Relaxed surfaces of PtNi6O8 (Fm-3m)

Miller indices refer to the conventional cell with roughly a = 8.4 Å. A slab's termination, or an adsorbate's site, needn't be the most stable one. Unless it was free, the lattice is the bulk crystal's, which may come from another functional.

A (100) slab (12 Ni, 16 O and 2 Pt atoms), relaxed in r2SCAN+U with the first 7 atoms held:
30
Lattice="5.9515 0 0 0 5.9561 0 0 0 20.6314" pbc="T T F"
Pt 0.003 0 5.811
Ni 2.98 0.002 5.821
O 1.416 1.413 5.84
O 4.542 1.413 5.843
Ni 0.003 2.977 5.821
O 1.415 4.543 5.84
O 4.542 4.542 5.841
O 5.95 0 7.746
O 2.973 0 7.9
Ni 1.504 1.507 7.879
Ni 4.443 1.506 7.879
O 5.949 2.978 7.898
Ni 1.504 4.449 7.878
Ni 4.442 4.449 7.878
O 2.973 2.978 8.027
Ni 2.971 0 9.995
O 1.551 1.556 9.996
O 4.392 1.557 9.997
Pt 2.971 2.978 10.034
Ni 5.947 2.978 9.993
O 1.551 4.4 9.996
O 4.392 4.399 9.997
O 2.965 0.001 12.039
Ni 1.406 1.422 12.048
Ni 4.524 1.419 12.049
O 5.942 2.978 12.041
Ni 1.406 4.535 12.048
O 2.967 2.979 12.068
Ni 4.524 4.535 12.05
O 5.942 -0.001 12.345

A (100) slab with H2O added as an adsorbate (2 H, 12 Ni, 17 O and 2 Pt atoms), relaxed in r2SCAN+U with the first 8 atoms held:
33
Lattice="5.9515 0 0 0 5.9561 0 0 0 20.6314" pbc="T T F"
O 5.943 5.954 5.811
O 2.965 0.001 6.111
Ni 1.41 1.424 6.103
Ni 4.524 1.419 6.107
O 2.967 2.98 6.113
O 5.941 2.976 6.108
Ni 1.407 4.533 6.108
Ni 4.52 4.531 6.101
Pt 2.97 2.978 8.135
O 1.551 1.555 8.161
O 4.392 1.554 8.162
Ni 5.947 2.979 8.159
O 1.551 4.402 8.165
O 4.39 4.4 8.165
Ni 2.971 5.956 8.163
O 2.972 2.977 10.142
O 5.948 2.974 10.238
O 2.973 0.004 10.272
Ni 1.5 1.5 10.279
Ni 4.443 1.5 10.278
Ni 1.507 4.449 10.289
Ni 4.439 4.447 10.288
O 5.949 5.935 10.444
O 1.392 1.429 12.312
O 4.551 1.427 12.309
Ni 0.004 2.966 12.305
O 1.392 4.51 12.331
O 4.57 4.503 12.334
Pt 0.001 0.002 12.381
Ni 2.976 0.04 12.391
H 2.227 4.713 14.138
H 3.73 4.71 14.138
O 2.98 5.278 14.393

A (100) slab with H2O added as an adsorbate (2 H, 12 Ni, 17 O and 2 Pt atoms), relaxed in r2SCAN+U with the first 8 atoms held:
33
Lattice="5.9515 0 0 0 5.9561 0 0 0 20.6314" pbc="T T F"
O 5.943 5.954 5.811
O 2.965 0.001 6.111
Ni 1.41 1.424 6.103
Ni 4.524 1.419 6.107
O 2.967 2.98 6.113
O 5.941 2.976 6.108
Ni 1.407 4.533 6.108
Ni 4.52 4.531 6.101
Pt 2.971 2.978 8.138
Ni 2.97 0.003 8.158
O 1.55 1.558 8.162
O 4.39 1.558 8.161
Ni 5.946 2.977 8.159
O 1.551 4.4 8.159
O 4.391 4.401 8.159
O 2.972 2.981 10.145
Ni 4.489 1.462 10.242
Ni 1.487 4.472 10.228
Ni 1.477 1.49 10.302
O 0.014 2.994 10.272
Ni 4.468 4.481 10.287
O 2.955 5.947 10.272
O 0.03 5.935 10.432
Ni 3.022 0.113 12.32
O 4.567 1.382 12.282
Ni 5.819 2.943 12.315
O 4.522 4.535 12.327
O 1.411 1.444 12.368
O 1.474 4.513 12.48
Pt 0.007 5.952 12.487
H 1.743 4.206 13.361
O 5.94 5.842 14.46
H 0.446 0.665 14.799

A (100) slab with NH3 added as an adsorbate (3 H, 1 N, 12 Ni, 16 O and 2 Pt atoms), relaxed in r2SCAN+U with the first 8 atoms held:
34
Lattice="5.9515 0 0 0 5.9561 0 0 0 20.6314" pbc="T T F"
O 5.943 5.954 5.811
O 2.965 0.001 6.111
Ni 1.41 1.424 6.103
Ni 4.524 1.419 6.107
O 2.967 2.98 6.113
O 5.941 2.976 6.108
Ni 1.407 4.533 6.108
Ni 4.52 4.531 6.101
Pt 2.971 2.978 8.135
Ni 2.971 0 8.165
O 1.552 1.555 8.163
O 4.391 1.554 8.163
Ni 5.947 2.978 8.158
O 1.551 4.403 8.164
O 4.39 4.4 8.163
O 2.972 2.979 10.142
O 5.947 2.98 10.233
O 2.973 0.001 10.276
Ni 1.505 1.505 10.284
Ni 4.438 1.504 10.284
Ni 1.507 4.454 10.285
Ni 4.44 4.453 10.284
O 5.949 0.001 10.429
O 1.387 1.443 12.323
O 4.556 1.442 12.322
Ni 0.009 2.98 12.293
O 1.399 4.522 12.323
O 4.568 4.513 12.324
Pt 0 0.002 12.371
Ni 2.973 0.002 12.406
N 3.03 0.017 14.468
H 3.505 0.864 14.753
H 3.554 5.161 14.77
H 2.111 5.949 14.887

A (100) slab with NH3 added as an adsorbate (3 H, 1 N, 12 Ni, 16 O and 2 Pt atoms), relaxed in r2SCAN+U with the first 7 atoms held:
34
Lattice="5.9515 0 0 0 5.9561 0 0 0 20.6314" pbc="T T F"
Pt 0.003 0 5.811
Ni 2.98 0.002 5.821
O 1.416 1.413 5.84
O 4.542 1.413 5.843
Ni 0.003 2.977 5.821
O 1.415 4.543 5.84
O 4.542 4.542 5.841
O -0.001 0.001 7.747
O 2.976 0.002 7.902
Ni 1.506 1.509 7.877
Ni 4.446 1.504 7.886
O 5.948 2.976 7.901
Ni 1.505 4.45 7.877
Ni 4.443 4.449 7.876
O 2.98 2.973 8.026
Ni 2.978 0.011 10.002
O 1.55 1.563 9.995
O 4.391 1.559 10.028
Pt 2.968 2.984 10.031
Ni 5.938 2.973 10
O 1.545 4.409 9.977
O 4.389 4.403 9.995
Ni 1.377 1.419 12.019
Ni 1.419 4.529 12.034
Ni 4.531 4.568 12.021
O 2.944 0.004 12.055
O 2.941 3.02 12.055
O 5.951 3.006 12.054
Ni 4.466 1.485 12.184
O 0.018 5.93 12.391
N 4.494 1.476 14.273
H 5.189 0.741 14.385
H 3.628 1.188 14.712
H 4.829 2.324 14.714

A (100) slab with NH3 added as an adsorbate (3 H, 1 N, 12 Ni, 16 O and 2 Pt atoms), relaxed in r2SCAN+U with the first 8 atoms held:
34
Lattice="5.9515 0 0 0 5.9561 0 0 0 20.6314" pbc="T T F"
O 5.943 5.954 5.811
O 2.965 0.001 6.111
Ni 1.41 1.424 6.103
Ni 4.524 1.419 6.107
O 2.967 2.98 6.113
O 5.941 2.976 6.108
Ni 1.407 4.533 6.108
Ni 4.52 4.531 6.101
Pt 2.971 2.978 8.135
Ni 2.973 0 8.156
O 1.549 1.559 8.163
O 4.395 1.558 8.163
Ni 5.946 2.978 8.167
O 1.547 4.399 8.164
O 4.394 4.397 8.162
O 2.974 2.979 10.142
O 2.975 0.001 10.233
Ni 1.501 1.51 10.281
Ni 4.446 1.51 10.286
O 5.945 2.979 10.277
Ni 1.5 4.447 10.282
Ni 4.445 4.449 10.286
O 5.95 0.001 10.429
Ni 2.983 0.001 12.293
O 1.449 1.388 12.318
O 4.521 1.4 12.325
O 1.444 4.561 12.318
O 4.516 4.571 12.327
Pt 0.006 0.002 12.371
Ni 5.942 2.98 12.408
N 0.19 2.977 14.466
H 1.196 2.977 14.584
H 5.749 2.155 14.908
H 5.748 3.798 14.907

A (100) slab with NH3 added as an adsorbate (3 H, 1 N, 12 Ni, 16 O and 2 Pt atoms), relaxed in r2SCAN+U with the first 8 atoms held:
34
Lattice="5.9515 0 0 0 5.9561 0 0 0 20.6314" pbc="T T F"
O 5.943 5.954 5.811
O 2.965 0.001 6.111
Ni 1.41 1.424 6.103
Ni 4.524 1.419 6.107
O 2.967 2.98 6.113
O 5.941 2.976 6.108
Ni 1.407 4.533 6.108
Ni 4.52 4.531 6.101
Pt 2.97 2.979 8.14
Ni 2.972 0.003 8.157
O 1.55 1.558 8.163
O 4.39 1.559 8.163
Ni 5.944 2.978 8.158
O 1.548 4.401 8.156
O 4.391 4.4 8.162
Ni 4.488 1.464 10.247
O 2.966 2.986 10.151
Ni 1.475 4.482 10.218
Ni 1.471 1.486 10.297
O 0.009 2.996 10.272
Ni 4.468 4.482 10.297
O 2.956 5.945 10.27
O 0.02 5.936 10.418
Ni 3.019 0.113 12.31
O 4.564 1.392 12.301
Ni 5.842 2.938 12.314
O 1.416 1.433 12.363
O 4.521 4.541 12.362
O 1.457 4.495 12.497
Pt 0.01 5.948 12.503
H 1.679 4.28 13.42
N 0.155 5.808 14.497
H 0.392 0.764 14.881
H 5.194 5.58 14.884

A (100) slab with NH3 added as an adsorbate (3 H, 1 N, 12 Ni, 16 O and 2 Pt atoms), relaxed in r2SCAN+U with the first 8 atoms held:
34
Lattice="5.9515 0 0 0 5.9561 0 0 0 20.6314" pbc="T T F"
O 5.943 5.954 5.811
O 2.965 0.001 6.111
Ni 1.41 1.424 6.103
Ni 4.524 1.419 6.107
O 2.967 2.98 6.113
O 5.941 2.976 6.108
Ni 1.407 4.533 6.108
Ni 4.52 4.531 6.101
Pt 2.971 2.978 8.137
Ni 2.972 0 8.156
O 1.551 1.556 8.162
O 4.392 1.557 8.163
Ni 5.947 2.978 8.157
O 1.551 4.4 8.164
O 4.392 4.399 8.161
O 2.974 2.977 10.144
Ni 1.489 1.49 10.277
Ni 4.46 1.49 10.276
O 0 2.978 10.253
Ni 1.49 4.463 10.278
Ni 4.46 4.464 10.277
O 2.969 5.954 10.252
O 5.945 0.001 10.446
Ni 2.996 0.001 12.283
O 4.544 1.417 12.341
Ni 0.005 2.973 12.284
O 4.542 4.534 12.343
O 1.431 1.42 12.351
O 1.431 4.53 12.355
Pt 0.016 5.952 12.427
N 0.145 5.917 14.488
H 0.741 5.123 14.711
H 0.598 0.818 14.792
H 5.194 5.814 14.939
